Relaxed structures: Al0.4375Ga0.5625As/Al0.6875Ga0.3125As0.25P0.75 on GaAs(001)

Each layer is strained to the substrate's lattice, and an alloy is one quasirandom cell.

Bulk Al0.6875Ga0.3125As0.25P0.75, strained in its (001) plane (11 Al, 4 As, 5 Ga and 12 P atoms), relaxed in r2SCAN+rVV10:
32
Lattice="7.9917 0 0 0 7.9917 0 0 0 10.7246" pbc="T T T"
Al 4.042 0.005 0.624
Al 4.05 3.991 0.634
Al 7.937 3.998 0.644
Al 7.943 7.99 0.635
As 2.004 0.01 1.993
P 5.985 0.007 2.003
As 2.005 3.985 1.992
P 5.985 3.987 2.004
Al 5.989 2.005 3.346
Al 5.951 5.985 3.306
Al 2 1.999 3.425
Ga 2.045 5.992 3.384
P 4.016 2.006 4.703
P 7.969 2.006 4.701
P 4.019 5.986 4.704
As 7.972 5.989 4.701
Ga 4.044 0 6.013
Al 7.947 0.042 6.046
Ga 4.004 3.996 6.048
Ga 7.984 3.958 6.076
As 2.006 0.005 7.39
P 5.988 0.006 7.385
P 2.004 3.989 7.389
P 5.988 3.99 7.386
Al 5.986 2.001 8.704
Al 1.999 5.951 8.746
Ga 5.993 5.991 8.69
Al 2.005 2.04 8.755
P 4.016 2.006 10.042
P 7.971 2.005 10.042
P 4.017 5.986 10.042
P 7.969 5.987 10.043

A superlattice of the two layers (28 Al, 31 As, 20 Ga and 17 P atoms), relaxed in r2SCAN:
96
Lattice="7.9917 0 0 0 7.9917 0 0 0 33.0789" pbc="T T T"
Ga 4.005 0.001 0.702
Al 7.985 0.042 0.732
Ga 4.006 3.995 0.696
Al 7.985 3.954 0.728
As 2.006 0.012 2.122
As 5.988 0.008 2.139
As 2.007 3.985 2.117
As 5.987 3.988 2.135
Al 2.011 2.001 3.544
Ga 2.001 5.991 3.525
Ga 5.989 5.992 3.54
Ga 5.98 2 3.557
As 0.004 1.996 4.95
As 0.003 5.996 4.947
As 3.992 1.999 4.972
As 3.992 5.994 4.952
Ga 0 3.998 6.363
Ga 3.997 4.001 6.373
Al 0 7.991 6.364
Ga 3.997 7.987 6.373
As 1.995 0 7.783
As 5.997 0.001 7.784
As 1.998 3.996 7.785
As 5.995 3.994 7.785
Al 1.999 1.997 9.194
Al 5.993 1.996 9.204
Al 1.997 5.995 9.191
Ga 5.991 5.993 9.197
As 0.004 1.998 10.611
As 3.992 2 10.611
As 0.004 5.993 10.608
As 3.991 5.992 10.61
Al 0.005 3.999 12.02
Ga 3.994 3.998 12.032
Al 0.005 7.988 12.018
Ga 3.994 7.989 12.029
As 6 3.998 13.427
As 1.993 7.991 13.447
As 5.999 7.99 13.425
As 1.993 3.996 13.451
Ga 5.996 1.997 14.834
Ga 5.991 5.995 14.84
Al 1.996 1.996 14.863
Ga 1.999 5.995 14.87
As 4.008 1.995 16.252
As 7.98 1.995 16.272
As 4.012 5.996 16.274
As 7.974 5.996 16.275
Al 4.045 0.011 17.675
Al 7.941 0 17.692
Al 4.041 3.984 17.666
Al 7.945 3.995 17.684
As 2.006 0.013 19.042
As 2.007 3.982 19.038
P 5.983 3.986 19.034
P 5.984 0.008 19.055
Al 5.95 5.981 20.347
Al 5.989 2.009 20.388
Ga 2.045 5.992 20.429
Al 2 1.999 20.471
P 4.017 2.006 21.743
P 7.968 2.007 21.743
P 4.02 5.985 21.745
As 7.969 5.987 21.74
Ga 4.045 0 23.051
Al 7.946 0.042 23.083
Ga 4.005 3.995 23.087
Ga 7.984 3.958 23.115
As 2.005 0.005 24.427
P 5.989 0.006 24.422
P 2.004 3.989 24.427
P 5.988 3.99 24.423
Al 5.987 2.001 25.739
Ga 5.993 5.99 25.726
Al 2.005 2.041 25.79
Al 1.999 5.95 25.781
P 4.017 2.008 27.073
P 7.971 2.006 27.075
P 4.018 5.984 27.075
P 7.97 5.985 27.076
Al 4.042 0.005 28.374
Al 4.052 3.991 28.391
Al 7.933 3.998 28.401
Al 7.943 7.99 28.385
As 2.005 0.011 29.737
P 5.984 0.008 29.747
As 2.004 3.986 29.741
P 5.985 3.989 29.769
Al 5.988 1.994 31.099
Ga 2.044 5.995 31.128
Al 5.95 5.999 31.061
Al 2 1.997 31.167
P 4.01 1.996 32.449
P 7.974 1.996 32.45
P 4.013 5.996 32.453
As 7.972 5.996 32.457
